Relaxed surfaces of Pt5SnP (P4/mmm)

Miller indices refer to the conventional cell with roughly a = 4.0 Å, c = 7.0 Å. A slab's termination, or an adsorbate's site, needn't be the most stable one. Unless it was free, the lattice is the bulk crystal's, which may come from another functional.

A (001) slab with P beyond the crystal's formula (P3Pt10Sn2), relaxed in r2SCAN:
15
Lattice="3.9555 0 0 0 3.9555 0 0 0 28.4983" pbc="T T F"
P 0 0 7.214
Pt 1.978 0 8.518
Pt 0 1.978 8.518
Pt 0 0 10.729
Sn 1.978 1.978 10.66
Pt 1.978 0 12.827
Pt 0 1.978 12.827
P 0 0 14.249
Pt 1.978 0 15.671
Pt 0 1.978 15.671
Pt 0 0 17.769
Sn 1.978 1.978 17.838
Pt 1.978 0 19.98
Pt 0 1.978 19.98
P 0 0 21.284

A (001) slab with PPt4Sn2 beyond the crystal's formula (P2Pt9Sn3), relaxed in r2SCAN:
14
Lattice="3.9555 0 0 0 3.9555 0 0 0 28.4983" pbc="T T F"
Sn 1.978 1.978 7.308
Pt 1.978 0 9.235
Pt 0 1.978 9.235
P 0 0 10.667
Pt 1.978 0 12.125
Pt 0 1.978 12.125
Pt 0 0 14.249
Sn 1.978 1.978 14.249
Pt 1.978 0 16.374
Pt 0 1.978 16.374
P 0 0 17.831
Pt 1.978 0 19.263
Pt 0 1.978 19.263
Sn 1.978 1.978 21.19
